Relaxed structures from a DFT study of a free-standing (101) film of 6 cation layers cut from tetragonal (P42/nmc) HfO2; indexed on a 3.6 × 3.6 × 5.2 Å cell, bare, doped with 2 Nd for Hf and 1 O vacancy per 45 Å² cell

They can include metastable forms, forms that only their symmetry keeps from distorting, and reference structures, such as a clean host or a free molecule. Many lattices were held, and may come from another functional. Learned potentials proposed many of the starting structures, and made any amorphous part.

A film (22 Hf, 2 Nd and 47 O atoms), relaxed in r2SCAN+rVV10:
71
Lattice="7.1306 0 0 3.5653 6.2695 0 0 0 30.8" pbc="T T F"
O 10.157 5.979 6.992
O 3.549 0.312 7.086
O 5.548 3.495 7.209
O 8.904 3.47 7.621
Hf 5.459 1.118 7.871
Hf 3.786 4.381 7.951
Hf 7.133 4.627 7.999
Hf 2.096 1.451 8.201
O 5.34 5.705 8.661
O 7.186 1.649 8.788
O 3.867 2.327 8.759
O 8.449 5.894 9.143
O 6.67 3.993 9.89
O 3.542 4.56 9.97
O 2.084 1.448 10.271
Hf 5.458 5.524 10.821
O 5.381 1.579 10.926
Hf 7.351 2.329 10.899
Hf 3.68 2.675 11.004
Hf 9.131 5.739 11.101
O 8.914 3.714 11.577
O 0.298 0.3 11.651
O 7.156 5.899 11.777
O 4.89 3.983 12.066
O 3.091 2.007 12.861
O 7.111 2.565 12.936
O 9.19 5.747 13.247
Hf 9.001 3.55 13.76
Hf 3.781 0.358 13.89
O 5.359 5.881 13.896
Hf 7.212 0.688 13.977
Hf 5.558 3.764 14.056
O 5.334 1.752 14.557
O 7.404 4.585 14.605
O 3.578 3.938 14.716
O 1.314 2.01 15.028
O 6.63 0.047 15.838
O 3.548 0.584 15.912
O 5.609 3.771 16.207
Hf 5.422 1.572 16.762
O 8.918 3.92 16.824
Hf 3.768 4.654 16.815
Hf 1.961 1.813 17.005
Hf 7.204 4.972 16.951
O 5.309 6.054 17.47
O 3.812 2.624 17.56
O 7.138 1.98 17.693
O 4.832 0.033 18.026
O 6.644 4.355 18.821
O 3.518 4.888 18.848
O 2.03 1.82 19.177
Hf 5.395 5.917 19.619
O 5.324 1.942 19.741
Hf 3.629 3.054 19.848
Hf 7.287 2.646 19.87
Hf 9.027 6.084 20.037
O 7.349 0.583 20.504
O 8.846 4.009 20.456
O 3.423 0.161 20.726
O 4.931 4.439 20.94
O 3.573 2.587 21.829
O 6.963 2.732 21.924
O 8.982 6.053 22.109
Hf 3.657 0.739 22.791
Hf 5.254 3.697 22.818
Nd 8.871 3.818 22.847
Nd 7.112 0.7 23.267
O 6.725 5.049 23.379
O 2.024 1.556 23.654
O 3.769 4.712 23.702
O 5.127 1.838 23.808

A film (22 Hf, 2 Nd and 47 O atoms), relaxed in r2SCAN+rVV10:
71
Lattice="7.1306 0 0 3.5653 6.2695 0 0 0 30.5" pbc="T T F"
O 3.583 0.299 6.989
O 7.162 0.299 6.993
O 5.374 3.717 7.177
O 8.942 3.73 7.169
Hf 3.59 4.67 7.807
Hf 7.161 4.671 7.808
Hf 1.812 1.438 7.903
Hf 5.378 1.462 7.909
O 3.588 2.349 8.488
O 7.165 2.354 8.481
O 5.376 5.835 8.715
O 8.936 5.841 8.705
O 3.592 4.473 9.872
O 7.158 4.472 9.875
O 1.808 1.673 10.117
O 5.379 1.69 10.101
Hf 3.59 2.583 10.705
Hf 7.162 2.584 10.704
Hf 8.941 5.674 10.75
Hf 5.376 5.687 10.769
O 3.605 0.295 11.34
O 7.146 0.287 11.351
O 5.372 3.788 11.587
O 8.944 3.794 11.587
O 3.58 2.397 12.789
O 7.172 2.399 12.782
O 5.38 5.927 13.05
O 8.937 5.881 13.079
Hf 3.603 0.52 13.644
Hf 7.148 0.519 13.642
Hf 5.375 3.622 13.653
Hf 8.941 3.661 13.677
O 3.623 4.505 14.258
O 7.128 4.494 14.273
O 1.804 1.747 14.504
O 5.384 1.758 14.495
O 3.673 0.341 15.711
O 7.082 0.338 15.722
O 8.947 3.96 15.928
O 5.368 3.798 16.006
Hf 1.805 1.548 16.517
Hf 5.377 1.595 16.594
Hf 3.614 4.716 16.59
Hf 7.136 4.712 16.591
O 3.516 2.483 17.121
O 7.232 2.501 17.101
O 5.387 5.933 17.301
O 8.93 5.964 17.554
O 5.385 2.133 18.749
O 3.781 4.555 18.741
O 1.784 1.642 18.806
O 6.964 4.54 18.762
Hf 3.533 2.574 19.417
Hf 5.363 5.897 19.44
Hf 7.21 2.583 19.456
Hf 8.929 5.65 19.591
O 3.647 0.505 19.964
O 7.067 0.511 20.024
O 8.965 3.687 20.246
O 4.05 2.755 21.325
O 6.863 2.851 21.42
O 5.365 5.462 21.449
O 8.883 5.741 21.649
Hf 8.795 3.804 22.447
Nd 3.582 0.63 22.554
Nd 7.114 0.566 22.554
Hf 5.326 3.654 22.667
O 1.775 1.913 23.095
O 3.478 4.487 23.298
O 7.155 4.554 23.386
O 5.363 1.816 23.511

A film (22 Hf, 2 Nd and 47 O atoms), relaxed in r2SCAN+rVV10:
71
Lattice="7.1306 0 0 3.5653 6.2695 0 0 0 30.8" pbc="T T F"
O 10.166 5.961 6.987
O 3.556 0.292 7.081
O 5.555 3.476 7.204
O 8.911 3.451 7.615
Hf 5.466 1.1 7.865
Hf 3.793 4.363 7.945
Hf 7.14 4.609 7.993
Hf 2.103 1.432 8.195
O 5.346 5.687 8.657
O 7.193 1.631 8.783
O 3.873 2.308 8.753
O 8.457 5.875 9.137
O 6.679 3.976 9.885
O 3.548 4.54 9.965
O 2.09 1.431 10.266
Hf 5.464 5.505 10.815
O 5.388 1.561 10.919
Hf 7.357 2.311 10.895
Hf 3.687 2.656 11
Hf 9.136 5.721 11.096
O 0.303 0.28 11.644
O 8.92 3.696 11.575
O 7.162 5.884 11.772
O 4.898 3.965 12.061
O 3.099 1.991 12.859
O 7.116 2.544 12.932
O 9.194 5.732 13.243
Hf 9.006 3.533 13.757
Hf 3.785 0.341 13.887
O 5.363 5.865 13.889
Hf 7.216 0.67 13.974
Hf 5.561 3.747 14.051
O 5.338 1.736 14.556
O 7.408 4.567 14.599
O 3.582 3.925 14.712
O 1.32 1.993 15.025
O 6.634 0.033 15.837
O 3.551 0.564 15.91
O 5.611 3.758 16.204
Hf 5.423 1.557 16.76
O 8.92 3.906 16.82
Hf 3.77 4.638 16.814
Hf 1.962 1.798 17.004
Hf 7.206 4.956 16.951
O 5.31 6.04 17.472
O 3.813 2.607 17.557
O 7.138 1.969 17.692
O 4.834 0.019 18.027
O 6.645 4.343 18.822
O 3.519 4.871 18.848
O 2.029 1.808 19.178
Hf 5.394 5.903 19.62
O 5.322 1.93 19.742
Hf 7.286 2.632 19.872
Hf 3.628 3.04 19.85
Hf 9.025 6.071 20.039
O 7.346 0.571 20.5
O 8.845 3.997 20.459
O 3.421 0.148 20.729
O 4.93 4.428 20.944
O 3.572 2.575 21.833
O 6.961 2.717 21.928
O 8.982 6.042 22.113
Hf 3.655 0.727 22.795
Hf 5.253 3.685 22.822
Nd 8.869 3.806 22.85
Nd 7.109 0.688 23.276
O 6.725 5.037 23.385
O 2.022 1.544 23.657
O 3.768 4.699 23.708
O 5.124 1.827 23.813

A film (22 Hf, 2 Nd and 47 O atoms), relaxed in r2SCAN+rVV10:
71
Lattice="7.1306 0 0 3.5653 6.2695 0 0 0 30.6" pbc="T T F"
O 3.52 0.294 7.045
O 7.074 0.301 7.015
O 5.334 3.713 7.213
O 8.873 3.722 7.206
Hf 7.102 4.661 7.838
Hf 1.773 1.443 7.942
Hf 5.339 1.448 7.944
Hf 3.534 4.67 7.854
O 3.539 2.372 8.494
O 7.118 2.33 8.551
O 5.28 5.835 8.744
O 8.898 5.827 8.749
O 3.542 4.464 9.935
O 7.081 4.477 9.893
O 5.304 1.681 10.133
O 1.788 1.662 10.151
Hf 3.544 2.579 10.736
Hf 7.114 2.573 10.744
Hf 5.329 5.675 10.801
Hf 8.891 5.67 10.794
O 7.097 0.324 11.332
O 3.556 0.256 11.43
O 5.356 3.769 11.63
O 8.841 3.785 11.613
O 3.501 2.405 12.793
O 7.139 2.387 12.866
O 5.287 5.905 13.079
O 8.933 5.862 13.112
Hf 3.553 0.503 13.688
Hf 7.105 0.514 13.673
Hf 5.327 3.623 13.696
Hf 8.89 3.628 13.707
O 7.085 4.548 14.227
O 3.565 4.435 14.385
O 5.244 1.744 14.516
O 1.845 1.721 14.575
O 7.057 0.378 15.68
O 3.636 0.297 15.82
O 5.415 3.788 16.034
O 8.808 3.886 15.979
Hf 1.766 1.577 16.603
Hf 5.32 1.577 16.6
Hf 3.542 4.69 16.605
Hf 7.089 4.715 16.629
O 3.52 2.541 17.004
O 7.135 2.387 17.325
O 5.212 5.932 17.372
O 9.142 5.964 17.512
O 7.236 4.733 18.719
O 3.446 4.443 18.864
O 5.055 1.633 18.967
O 2.014 1.753 19.112
Hf 8.896 5.753 19.524
Nd 7.099 2.606 19.717
Nd 5.344 5.801 19.67
Hf 3.583 2.681 19.908
O 6.823 0.334 20.737
O 5.285 3.728 20.666
O 3.855 0.252 20.823
O 8.908 3.98 20.842
O 3.608 2.539 22.058
O 6.968 2.559 22.233
O 5.297 5.775 22.172
Hf 5.302 3.824 22.616
Hf 3.486 0.521 22.787
Hf 7.139 0.554 22.773
Hf 8.855 3.544 22.807
O 3.35 4.725 23.385
O 7.264 4.76 23.397
O 5.307 0.884 23.529
O 1.764 1.58 23.585

A film (22 Hf, 2 Nd and 47 O atoms), relaxed in r2SCAN+rVV10:
71
Lattice="7.1306 0 0 3.5653 6.2695 0 0 0 30.5" pbc="T T F"
O 3.575 0.309 7.03
O 7.146 0.315 6.998
O 5.368 3.73 7.191
O 8.906 3.733 7.189
Hf 3.571 4.684 7.835
Hf 7.138 4.674 7.819
Hf 1.785 1.453 7.927
Hf 5.349 1.46 7.928
O 7.136 2.344 8.535
O 3.569 2.389 8.475
O 5.33 5.84 8.73
O 8.95 5.843 8.728
O 3.573 4.479 9.92
O 7.141 4.493 9.875
O 1.815 1.68 10.123
O 5.326 1.682 10.121
Hf 3.57 2.593 10.715
Hf 7.136 2.587 10.723
Hf 5.355 5.679 10.783
Hf 8.919 5.679 10.782
O 7.136 0.34 11.315
O 3.572 0.267 11.416
O 5.4 3.783 11.601
O 8.877 3.782 11.601
O 3.573 2.427 12.774
O 7.137 2.403 12.85
O 5.307 5.879 13.074
O 8.966 5.878 13.074
Hf 7.136 0.528 13.648
Hf 3.571 0.515 13.655
Hf 5.356 3.622 13.69
Hf 8.916 3.623 13.691
O 7.136 4.559 14.221
O 3.572 4.435 14.391
O 1.874 1.725 14.508
O 5.271 1.724 14.509
O 7.14 0.39 15.664
O 3.572 0.331 15.783
O 5.44 3.789 15.981
O 8.833 3.791 15.98
Hf 1.798 1.547 16.586
Hf 5.342 1.55 16.587
Hf 3.572 4.7 16.57
Hf 7.136 4.733 16.579
O 3.57 2.526 17.101
O 7.136 2.345 17.323
O 5.229 5.9 17.373
O 9.048 5.904 17.373
O 7.141 4.55 18.663
O 1.877 1.792 18.876
O 5.264 1.802 18.883
O 3.573 4.446 18.912
Hf 7.138 2.634 19.444
Hf 3.562 2.591 19.672
Nd 5.355 5.738 19.692
Nd 8.924 5.745 19.69
O 3.571 0.668 20.557
O 7.142 0.837 20.749
O 5.719 3.55 20.74
O 8.588 3.541 20.728
O 3.583 2.762 21.855
O 5.491 5.796 22.215
O 8.793 5.796 22.206
Hf 3.578 0.816 22.52
Hf 7.142 0.463 22.745
Hf 5.338 3.758 22.714
Hf 8.953 3.758 22.709
O 1.66 1.733 23.306
O 5.496 1.729 23.311
O 7.147 4.031 23.479
O 3.576 4.745 23.502

A film (22 Hf, 2 Nd and 47 O atoms), relaxed in r2SCAN+rVV10:
71
Lattice="7.1306 0 0 3.5653 6.2695 0 0 0 30.9" pbc="T T F"
O 7.692 5.937 7.004
O 7.172 0.267 7.1
O 5.173 3.453 7.221
O 8.947 3.427 7.631
Hf 5.261 1.075 7.882
Hf 6.935 4.338 7.962
Hf 3.588 4.584 8.011
Hf 1.495 1.408 8.215
O 5.381 5.663 8.676
O 3.535 1.609 8.799
O 6.854 2.283 8.77
O 9.397 5.849 9.153
O 4.05 3.953 9.903
O 7.178 4.514 9.982
O 1.508 1.407 10.286
Hf 5.265 5.481 10.835
O 5.342 1.536 10.936
Hf 3.373 2.29 10.914
Hf 7.041 2.633 11.016
Hf 8.72 5.694 11.109
O 8.937 3.673 11.594
O 3.298 0.257 11.656
O 3.561 5.861 11.78
O 5.828 3.936 12.078
O 7.623 1.975 12.878
O 3.614 2.526 12.948
O 8.664 5.705 13.266
Hf 8.847 3.514 13.785
Hf 6.946 0.311 13.883
O 5.36 5.837 13.86
Hf 3.501 0.645 13.979
Hf 5.175 3.73 14.073
O 5.387 1.706 14.57
O 3.328 4.536 14.631
O 7.139 3.913 14.741
O 2.271 1.967 15.022
O 3.992 0.041 15.869
O 7.223 0.514 15.889
O 5.133 3.74 16.251
Hf 5.284 1.561 16.736
O 8.937 3.861 16.814
Hf 6.976 4.598 16.881
Hf 1.663 1.692 16.997
Hf 3.51 4.948 16.967
O 6.961 2.51 17.549
O 5.393 5.928 17.566
O 3.587 2.057 17.692
O 5.807 0.005 17.868
O 7.206 4.65 18.961
O 3.624 4.476 19.102
O 1.654 1.761 19.153
O 5.309 2.03 19.576
Hf 3.393 2.605 19.863
Hf 7.126 2.767 19.859
Nd 5.362 5.746 20.048
Nd 8.942 5.89 20.066
O 3.491 0.752 20.851
O 8.831 3.593 20.967
O 7.24 0.885 21.14
O 6.154 3.852 21.282
O 3.805 2.914 22.11
O 8.84 5.922 22.498
O 5.576 5.934 22.687
Hf 3.667 1 22.827
Hf 9.081 3.887 23.012
Hf 7.231 0.572 23.116
Hf 5.497 3.892 23.146
O 1.807 1.899 23.593
O 5.589 1.83 23.698
O 7.317 4.118 23.896
O 3.624 4.857 23.856

A film (22 Hf, 2 Nd and 47 O atoms), relaxed in r2SCAN+rVV10:
71
Lattice="7.1306 0 0 3.5653 6.2695 0 0 0 30.7" pbc="T T F"
O 3.592 1.143 6.982
O 9.03 3.805 7.203
O 7.125 0.557 7.282
O 5.248 3.776 7.286
Hf 3.548 4.88 7.946
Hf 1.901 1.643 8.007
Hf 5.293 1.648 7.998
Hf 7.151 4.59 7.955
O 7.19 2.703 8.597
O 5.669 5.929 8.613
O 8.643 5.894 8.59
O 3.508 2.701 8.963
O 3.586 5.254 9.981
O 5.58 1.524 10.141
O 7.138 4.62 10.128
O 1.526 1.479 10.278
Hf 5.447 5.708 10.793
Hf 8.846 5.73 10.763
Hf 7.125 2.706 10.854
Hf 3.554 2.505 10.984
O 3.566 0.509 11.393
O 5.22 3.687 11.424
O 9.077 3.748 11.524
O 5.798 0.116 12.548
O 7.256 2.319 12.883
O 5.148 6.014 12.852
O 3.507 2.435 13.054
O 7.443 4.798 13.544
Hf 8.945 3.488 13.828
Hf 3.552 0.494 13.853
Nd 5.395 3.666 13.85
Hf 7.123 0.503 13.978
O 3.364 4.713 14.413
O 1.827 1.585 14.687
O 5.194 1.341 14.817
O 6.672 6.105 15.755
O 8.555 3.714 15.935
O 7.136 0.495 16.069
O 5.548 3.564 16.233
Hf 1.783 1.347 16.825
Nd 3.478 4.567 16.87
Hf 5.509 1.557 16.986
Hf 7.1 4.606 17.09
O 3.541 2.193 17.32
O 7.273 2.366 17.732
O 8.743 5.871 17.774
O 5.378 5.839 17.877
O 7.097 4.471 19.146
O 5.325 1.754 19.203
O 3.509 4.426 19.19
O 1.845 1.623 19.418
Hf 7.162 2.531 19.947
Hf 3.579 2.533 19.969
Hf 8.907 5.607 19.967
Hf 5.352 5.676 19.978
O 7.082 0.338 20.526
O 3.612 0.286 20.614
O 5.38 3.741 20.839
O 8.83 3.744 20.826
O 3.538 2.418 21.985
O 7.14 2.376 22.033
O 8.94 5.839 22.193
O 5.319 5.905 22.155
Hf 3.57 0.496 22.788
Hf 7.118 0.491 22.781
Hf 8.906 3.544 22.89
Hf 5.341 3.555 22.882
O 3.576 4.504 23.533
O 7.111 4.543 23.506
O 1.82 1.645 23.718
O 5.303 1.634 23.678

A film (22 Hf, 2 Nd and 47 O atoms), relaxed in r2SCAN+rVV10:
71
Lattice="7.1306 0 0 3.5653 6.2695 0 0 0 31" pbc="T T F"
O 3.751 1.303 6.996
O 8.892 3.696 7.091
O 7.205 0.369 7.228
O 5.291 3.669 7.559
Hf 5.523 1.444 7.931
Hf 1.991 1.571 7.923
Hf 3.434 4.65 7.981
Hf 7.173 4.384 8.172
O 8.729 5.709 8.613
O 7.299 2.431 8.733
O 5.983 6.047 8.785
O 3.047 2.879 9.117
O 3.71 5.339 9.903
O 5.282 1.565 9.959
O 7.177 4.387 10.269
O 1.563 1.433 10.754
Hf 8.91 5.63 10.771
Hf 5.511 5.64 10.894
Hf 6.915 2.344 10.993
Hf 3.48 2.405 11.074
O 5.175 3.611 11.525
O 3.701 0.388 11.561
O 9.324 3.926 11.745
O 6.324 0.52 12.083
O 5.225 5.981 12.989
O 7.294 2.494 13.057
O 3.493 2.407 13.177
O 7.585 4.943 13.6
Hf 8.957 3.534 13.892
Nd 5.421 3.727 13.898
Hf 3.437 0.519 13.988
Hf 7.154 0.575 14.01
O 3.365 4.806 14.414
O 5.248 1.248 14.765
O 1.735 1.596 14.809
O 6.537 6.001 15.842
O 8.533 3.852 15.981
O 7.113 0.473 16.177
O 5.574 3.527 16.282
Hf 1.788 1.233 16.942
Nd 3.466 4.523 16.874
Hf 5.508 1.56 17.009
O 3.546 2.119 17.017
Hf 7.094 4.566 17.203
O 7.341 2.39 17.781
O 8.638 5.938 17.921
O 5.344 5.715 18.021
O 3.081 4.095 19.079
O 5.285 2.133 19.157
O 2.007 1.595 19.405
O 7.066 4.435 19.376
Hf 7.266 2.384 19.906
Hf 8.968 5.416 19.985
O 7.096 0.267 20.061
Hf 5.492 5.809 20.086
Hf 3.645 2.566 20.219
O 3.807 0.378 20.711
O 8.756 3.566 21.074
O 4.899 4.099 21.113
O 6.565 2.178 21.855
O 1.78 0.207 22.2
O 9.157 5.784 22.23
O 3.495 2.411 22.358
Hf 3.823 0.384 22.795
Hf 5.305 3.471 23.013
Hf 7.182 0.698 23.137
Hf 9.066 3.735 23.064
O 7.06 4.65 23.402
O 3.717 4.638 23.781
O 5.263 1.509 23.925
O 8.289 2.136 24.004
